Relaxed structures: R-3c LaCuO3(01-12) on Pnma TiSi(110)

4 cells of LaCuO3(01-12) on 3 of TiSi(110), with [2-201] along [1-10]; the film is strained by −2.2% and −3.6% in the plane and +3.2% along its normal. The learned potential PET-MAD placed the film on the substrate, for up to three pairs of terminations. DFT then relaxed up to 6 Å on each side of the interface, with the rest of the substrate held and the rest of the film rigid, and the same atoms of each slab alone.

The interface (24 Cu, 24 La, 72 O, 48 Si and 48 Ti atoms), relaxed in r2SCAN+rVV10:
216
Lattice="0 7.4433 0 -14.9643 0 0 0 0 38.4" pbc="T T F"
Si -10.524 4.837 7.248
Si -5.536 4.837 7.248
Si -0.548 4.837 7.248
Ti -13.018 5.649 7.177
Ti -8.03 5.649 7.177
Ti -3.042 5.649 7.177
Si -13.182 0.673 7.473
Si -8.194 0.673 7.473
Si -3.206 0.673 7.473
Ti -10.599 7.326 8.127
Ti -5.611 7.326 8.127
Ti -0.623 7.326 8.127
Ti -14.327 2.788 8.554
Ti -9.339 2.788 8.554
Ti -4.351 2.788 8.554
Si -11.782 2.088 8.723
Si -6.794 2.088 8.723
Si -1.806 2.088 8.723
Si -14.282 5.229 9.237
Si -9.294 5.229 9.237
Si -4.306 5.229 9.237
Ti -11.848 4.489 9.611
Ti -6.86 4.489 9.611
Ti -1.872 4.489 9.611
Ti -13.114 7.371 10.055
Ti -8.126 7.371 10.055
Ti -3.138 7.371 10.055
Si -10.722 6.614 10.518
Si -5.734 6.614 10.518
Si -0.746 6.614 10.518
Si -13.161 2.362 10.752
Si -8.173 2.362 10.752
Si -3.185 2.362 10.752
Ti -10.61 1.622 11.156
Ti -5.622 1.622 11.156
Ti -0.634 1.622 11.156
Ti -14.329 4.475 11.663
Ti -9.341 4.475 11.663
Ti -4.353 4.475 11.663
Si -11.75 3.738 12.059
Si -6.762 3.738 12.059
Si -1.774 3.738 12.059
Si -14.242 6.939 12.329
Si -9.254 6.939 12.329
Si -4.266 6.939 12.329
Ti -11.831 6.191 12.747
Ti -6.843 6.191 12.747
Ti -1.855 6.191 12.747
Ti -13.11 1.627 13.217
Ti -8.121 1.627 13.217
Ti -3.133 1.627 13.217
Si -10.709 0.878 13.629
Si -5.661 0.9 13.596
Si -0.714 0.883 13.633
Si -13.203 4.111 13.912
Si -8.22 4.099 13.937
Si -3.208 4.069 13.963
Ti -5.631 3.341 14.338
Ti -0.644 3.346 14.329
Ti -10.646 3.37 14.333
Ti -4.373 6.199 14.746
Ti -14.345 6.248 14.802
Ti -9.332 6.265 14.829
Si -11.781 5.507 15.237
Si -6.785 5.458 15.231
Si -1.796 5.457 15.291
Si -9.281 1.334 15.433
Si -14.235 1.29 15.49
Si -4.25 1.178 15.574
Ti -6.889 0.487 15.73
Ti -1.819 0.473 15.933
Ti -11.782 0.492 15.986
Ti -13.135 3.444 16.356
Ti -8.118 3.401 16.484
Ti -3.2 3.404 16.508
Si -5.697 2.557 16.76
Si -10.712 2.723 16.805
Si -0.723 2.663 16.841
Si -13.259 5.894 17.126
Si -3.307 5.985 17.088
Si -8.191 5.881 17.245
Ti -5.594 5.035 17.503
Ti -10.671 5.153 17.527
Ti -0.694 5.167 17.693
Ti -9.027 0.894 17.846
Ti -14.108 0.773 17.954
Si -6.449 7.362 18.101
O -8.357 2.695 18.306
Si -1.486 0.1 18.535
Si -11.496 7.296 18.641
Si -13.934 3.289 18.695
Ti -3.993 0.347 18.967
Si -4.092 3.299 19.041
Ti -11.435 2.536 19.225
Ti -6.835 2.769 19.329
O -11.242 5.809 19.256
O -1.567 6.043 19.276
O -7.335 0.715 19.362
O -12.682 0.776 19.376
O -10.27 0.824 19.418
O -0.275 4.078 19.378
O -5.457 4.304 19.397
Ti -1.447 2.524 19.479
O -5.028 1.961 19.578
Cu -8.243 6.123 19.658
O -12.957 3.338 20.076
O -2.986 3.5 20.244
O -10.272 3.49 20.277
O -3.879 7.148 20.613
Cu -14.264 0.714 20.832
O -7.774 3.231 20.902
Si -9.028 4.387 20.888
Cu -13.314 4.919 21.03
Cu -6.394 5.285 21.05
Cu -1.961 5.361 20.988
Cu -6.513 0.421 21.084
Cu -2.239 0.621 21.07
Cu -9.7 0.738 21.146
O -0.771 1.928 21.071
O -13.595 6.602 21.679
O -9.415 4.621 22.47
O -6.013 0.901 22.794
O -5.763 4.665 22.756
O -2.163 4.847 22.757
O -9.538 0.903 22.905
O -2.289 0.805 23.013
O -13.268 1.343 23.056
O -13.294 4.442 23.101
La -3.898 2.886 23.312
La -4.068 6.558 23.345
La -11.727 6.705 23.304
La -7.652 2.785 23.441
La -11.482 2.881 23.403
La -0.159 2.855 23.396
La -0.334 6.563 23.403
La -7.824 6.564 23.5
O -9.367 2.839 25.03
O -1.892 2.846 24.993
O -11.527 1.26 25.14
O -4.082 1.31 25.065
O -4.043 4.356 25.132
O -7.815 4.935 25.1
O -0.337 4.98 25.146
O -9.994 6.516 25.125
O -5.649 6.54 25.114
O -13.145 6.564 25.07
Cu -13.413 0.991 25.247
Cu -9.684 0.962 25.227
Cu -5.915 0.96 25.239
Cu -2.22 0.968 25.201
Cu -13.411 4.684 25.239
Cu -9.68 4.676 25.213
Cu -5.917 4.682 25.208
Cu -2.19 4.69 25.216
O -7.802 0.689 25.292
O -0.337 0.695 25.254
O -6.212 2.821 25.288
O -11.519 4.38 25.256
O -2.532 6.529 25.306
O -13.698 2.832 25.434
La -11.58 2.807 27.247
La -7.828 2.799 27.24
La -4.098 2.807 27.247
La -0.346 2.799 27.24
La -11.569 6.521 27.24
La -7.839 6.528 27.247
La -4.087 6.521 27.24
La -0.357 6.528 27.247
O -13.348 0.868 27.277
O -5.866 0.868 27.277
O -9.781 1.046 27.273
O -2.299 1.046 27.273
O -9.607 4.589 27.277
O -2.125 4.589 27.277
O -13.522 4.768 27.273
O -6.04 4.768 27.273
O -7.845 1.221 29.24
O -0.363 1.221 29.24
O -13.166 2.798 29.233
O -5.684 2.798 29.233
O -11.586 4.942 29.24
O -4.104 4.942 29.24
O -9.425 6.519 29.233
O -1.943 6.519 29.233
Cu -13.451 0.925 29.307
Cu -9.726 0.939 29.304
Cu -5.969 0.925 29.307
Cu -2.244 0.939 29.304
Cu -9.71 4.646 29.307
Cu -2.228 4.646 29.307
Cu -13.467 4.661 29.304
Cu -5.985 4.661 29.304
O -11.586 0.633 29.43
O -4.104 0.633 29.43
O -10.021 2.795 29.435
O -2.539 2.795 29.435
O -7.845 4.355 29.43
O -0.363 4.355 29.43
O -13.762 6.517 29.435
O -6.28 6.517 29.435
La -7.875 2.697 31.123
La -0.393 2.697 31.123
La -11.689 2.778 31.121
La -4.207 2.778 31.121
La -11.616 6.419 31.123
La -4.134 6.419 31.123
La -7.948 6.5 31.121
La -0.466 6.5 31.121
O -9.547 0.866 31.576
O -2.065 0.866 31.576
O -13.523 1.086 31.567
O -6.041 1.086 31.567
O -13.288 4.587 31.576
O -5.806 4.587 31.576
O -9.782 4.807 31.567
O -2.3 4.807 31.567

The strained slab of R-3c LaCuO3(01-12) alone (24 Cu, 24 La and 72 O atoms), relaxed in r2SCAN+rVV10:
120
Lattice="0 7.4433 0 -14.9643 0 0 0 0 24" pbc="T T F"
Cu -13.47 1.12 6.828
Cu -9.728 1.119 6.828
Cu -5.988 1.12 6.828
Cu -2.246 1.119 6.828
Cu -13.469 4.84 6.828
Cu -9.729 4.842 6.828
Cu -5.987 4.84 6.828
Cu -2.247 4.842 6.828
O -11.6 1.089 7.115
O -4.118 1.089 7.115
O -7.859 1.159 7.088
O -0.376 1.159 7.089
O -13.432 2.98 7.112
O -9.759 2.98 7.137
O -5.95 2.98 7.112
O -2.277 2.98 7.137
O -7.859 4.811 7.115
O -0.376 4.81 7.115
O -11.6 4.88 7.089
O -4.117 4.88 7.089
O -13.5 6.702 7.137
O -9.691 6.702 7.112
O -6.018 6.702 7.137
O -2.209 6.702 7.112
La -11.597 2.982 8.786
La -7.858 2.983 8.791
La -4.114 2.982 8.786
La -0.376 2.983 8.791
La -11.599 6.705 8.791
La -7.856 6.704 8.786
La -4.117 6.705 8.791
La -0.373 6.703 8.785
O -9.699 1.067 9.079
O -2.217 1.067 9.079
O -13.52 1.151 9.079
O -6.038 1.151 9.079
O -13.44 4.789 9.079
O -5.958 4.789 9.079
O -9.779 4.873 9.079
O -2.297 4.873 9.079
Cu -13.478 1.099 10.941
Cu -9.751 1.112 10.941
Cu -5.996 1.099 10.941
Cu -2.268 1.112 10.941
O -11.616 1.436 10.915
O -4.134 1.436 10.915
O -9.411 2.966 10.908
O -1.929 2.966 10.909
Cu -13.492 4.834 10.941
Cu -9.737 4.821 10.941
Cu -6.01 4.834 10.941
Cu -2.255 4.821 10.941
O -7.875 5.158 10.916
O -0.393 5.158 10.915
O -13.152 6.688 10.909
O -5.67 6.688 10.908
O -7.876 0.821 11.075
O -0.394 0.821 11.075
O -13.777 2.965 11.079
O -6.295 2.965 11.079
O -11.617 4.542 11.075
O -4.135 4.542 11.075
O -10.036 6.686 11.079
O -2.554 6.686 11.079
O -13.412 1.008 12.889
O -5.93 1.008 12.889
O -9.845 1.187 12.886
O -2.363 1.187 12.886
La -11.645 2.947 12.86
La -7.892 2.94 12.853
La -4.162 2.947 12.86
La -0.41 2.94 12.853
O -9.671 4.73 12.889
O -2.189 4.73 12.889
O -13.586 4.909 12.886
O -6.104 4.909 12.886
La -11.633 6.661 12.853
La -7.904 6.669 12.86
La -4.151 6.661 12.853
La -0.421 6.669 12.86
O -13.23 2.938 14.846
O -5.748 2.938 14.846
O -9.489 6.66 14.846
O -2.007 6.66 14.846
Cu -13.515 1.065 14.919
Cu -9.79 1.08 14.916
Cu -6.033 1.065 14.919
Cu -2.308 1.08 14.916
O -7.909 1.361 14.853
O -0.427 1.361 14.853
Cu -13.531 4.801 14.916
Cu -9.774 4.787 14.919
Cu -6.049 4.801 14.916
Cu -2.292 4.787 14.919
O -11.65 5.083 14.853
O -4.168 5.083 14.853
O -11.65 0.774 15.043
O -4.168 0.774 15.043
O -10.085 2.936 15.047
O -2.603 2.936 15.047
O -7.909 4.495 15.043
O -0.427 4.495 15.043
O -13.826 6.657 15.047
O -6.344 6.657 15.047
La -7.939 2.838 16.736
La -0.457 2.838 16.736
La -11.753 2.918 16.734
La -4.271 2.918 16.734
La -11.68 6.559 16.736
La -8.012 6.64 16.734
La -4.198 6.559 16.736
La -0.53 6.64 16.734
O -9.611 1.006 17.188
O -2.129 1.006 17.188
O -13.587 1.226 17.18
O -6.105 1.226 17.18
O -13.352 4.728 17.188
O -5.87 4.728 17.188
O -9.846 4.948 17.18
O -2.364 4.948 17.18

The interface (24 Cu, 24 La, 72 O, 48 Si and 48 Ti atoms), relaxed in r2SCAN+rVV10:
216
Lattice="0 7.4433 0 -14.9643 0 0 0 0 38.4" pbc="T T F"
Si -13.129 0.611 6.977
Si -8.141 0.611 6.977
Si -3.152 0.611 6.977
Ti -10.615 0.014 7.594
Ti -5.627 0.014 7.594
Ti -0.639 0.014 7.594
Ti -14.362 2.746 8.095
Ti -9.374 2.746 8.095
Ti -4.386 2.746 8.095
Si -11.831 2.145 8.178
Si -6.843 2.145 8.178
Si -1.855 2.145 8.178
Si -14.331 5.261 8.448
Si -9.343 5.261 8.448
Si -4.355 5.261 8.448
Ti -11.873 4.509 9.106
Ti -6.884 4.509 9.106
Ti -1.896 4.509 9.106
Ti -13.111 7.362 9.505
Ti -8.123 7.362 9.505
Ti -3.135 7.362 9.505
Si -10.696 6.593 9.925
Si -5.708 6.593 9.925
Si -0.72 6.593 9.925
Si -13.149 2.371 10.229
Si -8.161 2.371 10.229
Si -3.172 2.371 10.229
Ti -10.604 1.622 10.603
Ti -5.616 1.622 10.603
Ti -0.628 1.622 10.603
Ti -14.319 4.509 11.044
Ti -9.331 4.509 11.044
Ti -4.343 4.509 11.044
Si -11.732 3.751 11.511
Si -6.744 3.751 11.511
Si -1.756 3.751 11.511
Si -14.239 6.955 11.777
Si -9.251 6.955 11.777
Si -4.263 6.955 11.777
Ti -11.835 6.202 12.197
Ti -6.847 6.202 12.197
Ti -1.859 6.202 12.197
Ti -13.11 1.627 12.649
Ti -8.121 1.627 12.649
Ti -3.133 1.627 12.649
Si -10.698 0.879 13.066
Si -5.71 0.879 13.066
Si -0.722 0.879 13.066
Si -13.192 4.101 13.345
Si -8.204 4.101 13.345
Si -3.216 4.101 13.345
Ti -10.616 3.353 13.762
Ti -5.627 3.353 13.762
Ti -0.639 3.353 13.762
Ti -14.347 6.232 14.232
Ti -9.374 6.209 14.177
Ti -4.369 6.233 14.261
Si -11.773 5.49 14.646
Si -6.807 5.489 14.678
Si -1.794 5.463 14.714
Si -4.28 1.266 14.94
Si -9.266 1.2 14.979
Si -14.3 1.272 14.964
Ti -11.889 0.517 15.251
Ti -1.868 0.479 15.344
Ti -6.837 0.484 15.445
Ti -13.087 3.408 15.729
Ti -8.151 3.441 15.746
Ti -3.175 3.409 15.782
Si -10.7 2.616 16.21
Si -5.773 2.647 16.248
Si -0.771 2.584 16.382
Si -13.266 5.894 16.524
Si -8.367 6.024 16.487
Si -3.298 5.9 16.569
Ti -10.73 5.071 16.954
Ti -5.79 5.063 17.001
Ti -0.774 5.118 17.127
Ti -4.421 0.619 17.451
Ti -14.26 0.61 17.621
Si -11.719 7.294 17.63
Si -1.925 7.359 17.922
Si -4.314 3.12 18.037
Si -14.079 3.234 17.978
Si -9.255 3.156 18.002
Si -6.798 7.156 17.995
Ti -9.266 0.552 18.631
Ti -11.682 2.267 18.562
Ti -6.823 2.251 18.62
Ti -8.187 5.275 18.909
O -1.688 4.037 19.046
O -5.666 0.531 19.075
Ti -3.308 5.253 19.052
Ti -13.33 5.654 19.159
O -14.003 7.413 19.401
Ti -2.024 2.078 19.527
Si -5.974 4.543 19.746
Si -10.739 5.147 19.743
Si -0.842 5.325 19.749
O -9.597 6.397 19.757
O -10.796 1.313 19.861
O -8.107 1.38 19.905
Cu -13.975 2.788 20.107
O -6.088 3 20.38
O -4.623 5.182 20.493
O -7.197 5.335 20.563
O -12.011 5.747 20.61
O -2.115 5.905 20.595
O -3.278 1.61 20.718
O -0.735 1.955 20.723
O -14.55 5.068 20.716
Cu -4.91 0.193 20.838
O -9.919 4.13 20.753
Cu -3.972 3.328 20.968
Cu -14.807 0.17 21.101
Cu -8.181 2.917 21.156
Cu -11.353 0.35 21.308
Cu -7.761 0.271 21.319
Cu -11.472 3.088 21.26
O -13.247 2.983 21.805
O -4.517 7.312 22.659
O -4.02 3.472 22.923
O -0.178 7.158 22.881
O -7.915 3.464 22.973
O -7.8 7.076 23.015
O -11.56 7.169 23.015
O -0.697 3.713 23.143
La -13.466 5.157 23.104
La -2.097 1.847 23.179
O -11.18 3.431 23.215
La -5.928 5.439 23.286
La -2.173 5.532 23.253
La -5.899 1.749 23.41
La -9.661 5.314 23.379
La -13.371 1.504 23.533
La -9.633 1.637 23.588
O -2.248 0.131 24.822
O -13.463 3.743 25
O -5.936 3.825 25.039
O -3.76 5.394 25
O -7.527 1.612 25.143
O -0.085 1.616 25.17
Cu -11.559 3.482 25.243
Cu -7.793 3.482 25.237
Cu -4.08 3.516 25.197
Cu -0.396 3.509 25.207
O -11.238 5.321 25.163
Cu -11.576 7.144 25.249
Cu -7.806 7.181 25.235
Cu -4.075 7.231 25.162
Cu -0.381 7.207 25.2
O -9.691 7.434 25.229
O -4.431 1.628 25.276
O -8.112 5.325 25.259
O -0.722 5.385 25.302
O -13.46 6.875 25.269
O -5.93 6.892 25.258
O -11.791 1.589 25.352
O -9.657 3.213 25.41
O -2.259 3.166 25.363
La -13.463 1.581 27.217
La -9.733 1.588 27.224
La -5.981 1.581 27.217
La -2.251 1.588 27.224
O -11.675 3.55 27.25
O -4.193 3.55 27.25
La -13.474 5.31 27.224
La -9.722 5.302 27.217
La -5.992 5.31 27.224
La -2.24 5.302 27.217
O -7.934 7.271 27.25
O -0.452 7.271 27.25
O -7.76 3.371 27.253
O -0.277 3.371 27.253
O -11.501 7.092 27.253
O -4.019 7.092 27.253
O -13.48 0.002 29.217
O -5.998 0.002 29.217
O -11.319 1.579 29.21
O -3.837 1.579 29.21
O -9.739 3.724 29.217
O -2.257 3.724 29.217
O -7.578 5.301 29.21
O -0.096 5.301 29.21
Cu -11.62 3.442 29.28
Cu -7.863 3.428 29.283
Cu -4.138 3.442 29.28
Cu -0.381 3.428 29.283
Cu -11.604 7.149 29.283
Cu -4.122 7.149 29.283
Cu -7.879 7.164 29.28
Cu -0.397 7.164 29.28
O -8.174 1.576 29.412
O -0.692 1.576 29.412
O -13.48 3.136 29.407
O -5.998 3.136 29.407
O -11.915 5.298 29.412
O -4.433 5.298 29.412
O -9.739 6.858 29.407
O -2.257 6.858 29.407
La -13.51 1.478 31.1
La -6.027 1.478 31.1
La -9.842 1.559 31.098
La -2.36 1.559 31.098
La -9.769 5.2 31.1
La -2.286 5.2 31.1
La -13.583 5.281 31.098
La -6.101 5.281 31.098
O -7.935 3.589 31.544
O -0.453 3.589 31.544
O -11.676 7.31 31.544
O -4.194 7.31 31.544
O -11.441 3.369 31.553
O -3.959 3.369 31.553
O -7.7 7.09 31.553
O -0.218 7.09 31.553
